Relaxed surfaces of Al2CS (R-3m)

Miller indices refer to the conventional cell with roughly a = 3.4 Å, c = 36.3 Å. A slab's termination, or an adsorbate's site, needn't be the most stable one. Unless it was free, the lattice is the bulk crystal's, which may come from another functional.

A (0001) slab (4 Al, 2 C and 2 S atoms), relaxed in r2SCAN:
8
Lattice="3.4983 0 0 -1.7492 3.0296 0 0 0 22.3552" pbc="T T F"
S 0 0 6.96
Al 1.749 1.01 8.037
C 1.749 1.01 9.958
Al 0 0 10.29
Al 1.749 1.01 12.065
C 0 0 12.397
Al 0 0 14.318
S 1.749 1.01 15.395
